Relaxed structures: Sr2NiGe2

Films of Sr2NiGe2 with (010) faces were cut to different thicknesses. Each has the bulk's composition, and bare surfaces. Indices refer to the conventional cell of the ordered crystal (C2/m). The in-plane lattice was held at the bulk's, and all atoms relaxed.

The (010) surface of Sr2NiGe2 (C2/m), 4.3 Å film, relaxed in r2SCAN:
20
Lattice="11.5276 0.0282 0 -4.9069 9.6505 0 0 0 15.1479" pbc="T T F"
Sr 7.487 1.275 5.181
Sr -0.866 8.404 5.181
Sr -0.098 2.967 6.774
Sr 6.719 6.712 6.774
Ge 8.345 3.875 6.893
Ge -1.725 5.803 6.893
Ge 1.248 0.057 7.067
Ge 5.373 9.622 7.067
Ni 8.623 1.644 7.563
Ni 6.215 3.224 7.585
Ni 0.405 6.455 7.585
Ni -2.002 8.035 7.563
Ge 2.062 4.783 8.081
Ge 4.558 4.896 8.081
Ge 6.492 0.992 8.255
Ge 0.128 8.686 8.255
Sr 3.409 1.872 8.374
Sr 3.212 7.807 8.374
Sr 7.351 3.593 9.967
Sr -0.73 6.086 9.967

The (010) surface of Sr2NiGe2 (C2/m), 4.3 Å film, relaxed in PBEsol:
20
Lattice="11.3986 0.0002 0 -4.8752 9.5516 0 0 0 15.1479" pbc="T T F"
Sr 7.447 1.143 5.262
Sr -0.923 8.408 5.262
Sr -0.099 2.932 6.737
Sr 6.623 6.62 6.737
Ge 8.241 3.797 6.839
Ge -1.717 5.755 6.839
Ge 1.245 0.058 7.07
Ge 5.279 9.494 7.07
Ni 6.117 3.171 7.544
Ni 0.407 6.38 7.544
Ni 8.544 1.605 7.604
Ni -2.02 7.947 7.604
Ge 2.017 4.718 8.078
Ge 4.507 4.834 8.078
Ge 6.42 0.979 8.309
Ge 0.104 8.572 8.309
Sr 3.361 1.844 8.411
Sr 3.163 7.708 8.411
Sr 7.214 3.633 9.886
Sr -0.69 5.919 9.886

The (010) surface of Sr2NiGe2 (C2/m), 6.4 Å film, relaxed in r2SCAN:
30
Lattice="11.5276 0.0282 0 -4.9069 9.6505 0 0 0 17.2957" pbc="T T F"
Ge 10.88 1.086 6.343
Sr 1.32 4.161 6.343
Sr 5.301 5.518 6.343
Ge -4.259 8.592 6.343
Sr 4.611 1.448 6.503
Sr 2.01 8.231 6.503
Ni 8.614 1.255 6.69
Ge 7.304 3.121 6.731
Ge -0.683 6.558 6.731
Ni -1.994 8.424 6.69
Sr 1.663 0.894 8.648
Ge 7.27 1.117 8.648
Sr 9.864 3.212 8.648
Ni 6.061 3.392 8.648
Ge 3.676 3.601 8.648
Ge 2.945 6.078 8.648
Ni 0.56 6.286 8.648
Sr -3.243 6.467 8.648
Ge -0.65 8.562 8.648
Sr 4.957 8.785 8.648
Ni 8.614 1.255 10.605
Ge 7.304 3.121 10.565
Ge -0.683 6.558 10.565
Ni -1.994 8.424 10.605
Sr 4.611 1.448 10.793
Sr 2.01 8.231 10.793
Ge 10.88 1.086 10.953
Sr 1.32 4.161 10.953
Sr 5.301 5.518 10.953
Ge -4.259 8.592 10.953

The (010) surface of Sr2NiGe2 (C2/m), 6.4 Å film, relaxed in PBEsol:
30
Lattice="11.3986 0.0002 0 -4.8752 9.5516 0 0 0 17.2957" pbc="T T F"
Ge 10.759 1.067 6.366
Sr 1.299 4.083 6.391
Sr 5.225 5.469 6.391
Ge -4.235 8.485 6.366
Sr 4.553 1.425 6.494
Sr 1.97 8.127 6.494
Ni 8.489 1.192 6.707
Ge 7.224 3.085 6.71
Ge -0.7 6.467 6.71
Ni -1.966 8.36 6.707
Sr 1.648 0.881 8.648
Ge 7.128 1.07 8.648
Sr 9.743 3.141 8.648
Ni 6.015 3.366 8.648
Ge 3.645 3.548 8.648
Ge 2.878 6.004 8.648
Ni 0.509 6.186 8.648
Sr -3.22 6.41 8.648
Ge -0.605 8.482 8.648
Sr 4.875 8.671 8.648
Ni 8.489 1.192 10.588
Ge 7.224 3.085 10.586
Ge -0.7 6.467 10.586
Ni -1.966 8.36 10.588
Sr 4.553 1.425 10.802
Sr 1.97 8.127 10.802
Ge 10.759 1.067 10.93
Sr 1.299 4.083 10.905
Sr 5.225 5.469 10.905
Ge -4.235 8.485 10.93

The (010) surface of Sr2NiGe2 (C2/m), 8.6 Å film, relaxed in r2SCAN:
40
Lattice="11.5276 0.0282 0 -4.9069 9.6505 0 0 0 19.4436" pbc="T T F"
Sr 1.219 4.125 6.34
Sr 5.401 5.554 6.34
Ge -0.526 1.122 6.477
Sr 4.638 1.403 6.456
Sr 1.982 8.276 6.456
Ge 7.146 8.557 6.477
Ge 7.318 3.019 6.618
Ge -0.697 6.66 6.618
Ni 8.69 1.215 6.652
Ni -2.07 8.464 6.652
Ge 3.87 3.642 8.384
Ge 2.751 6.037 8.384
Ge 7.332 1.185 8.621
Ge -0.711 8.494 8.621
Sr 9.848 3.23 8.731
Ni 6.348 3.504 8.668
Ni 0.272 6.175 8.668
Sr -3.228 6.449 8.731
Sr 1.722 0.792 8.78
Sr 4.899 8.887 8.78
Sr 4.989 1.638 10.712
Sr 1.588 4.047 10.664
Sr 5.032 5.631 10.664
Sr 1.631 8.041 10.712
Ni 8.49 1.364 10.775
Ge 7.506 3.682 10.822
Ge -0.885 5.996 10.822
Ni -1.869 8.315 10.775
Ge -0.56 1.198 11.059
Ge 7.18 8.481 11.059
Ge 7.52 1.849 12.825
Ni 6.148 3.652 12.792
Ni 0.473 6.026 12.792
Ge -0.899 7.83 12.825
Sr -1.328 3.437 12.988
Ge 3.836 3.717 12.967
Ge 2.785 5.962 12.967
Sr 7.949 6.242 12.988
Sr 2.091 0.714 13.104
Sr 4.53 8.965 13.104

The (010) surface of Sr2NiGe2 (C2/m), 8.6 Å film, relaxed in PBEsol:
40
Lattice="11.3986 0.0002 0 -4.8752 9.5516 0 0 0 19.4436" pbc="T T F"
Sr 1.22 4.052 6.381
Sr 5.303 5.5 6.381
Ge -0.534 1.117 6.498
Sr 4.587 1.383 6.468
Sr 1.936 8.169 6.468
Ge 7.057 8.435 6.498
Ge 7.236 3.011 6.634
Ge -0.713 6.54 6.634
Ni 8.562 1.173 6.674
Ni -2.039 8.378 6.674
Ge 3.827 3.585 8.415
Ge 2.697 5.966 8.415
Ge 7.215 1.155 8.637
Ge -0.691 8.397 8.637
Sr 9.745 3.172 8.721
Ni 6.268 3.474 8.687
Ni 0.255 6.078 8.687
Sr -3.222 6.379 8.721
Sr 1.713 0.791 8.775
Sr 4.81 8.76 8.775
Sr 4.915 1.604 10.723
Sr 1.548 3.985 10.668
Sr 4.975 5.567 10.668
Sr 1.608 7.948 10.723
Ni 8.392 1.302 10.757
Ge 7.446 3.621 10.807
Ge -0.922 5.931 10.807
Ni -1.869 8.25 10.757
Ge -0.565 1.191 11.028
Ge 7.088 8.361 11.028
Ge 7.424 1.765 12.81
Ni 6.098 3.603 12.77
Ni 0.425 5.949 12.77
Ge -0.901 7.787 12.81
Ge 3.795 3.659 12.945
Ge 2.728 5.893 12.945
Sr -1.326 3.393 12.976
Sr 7.849 6.159 12.976
Sr 2.041 0.724 13.062
Sr 4.482 8.828 13.062
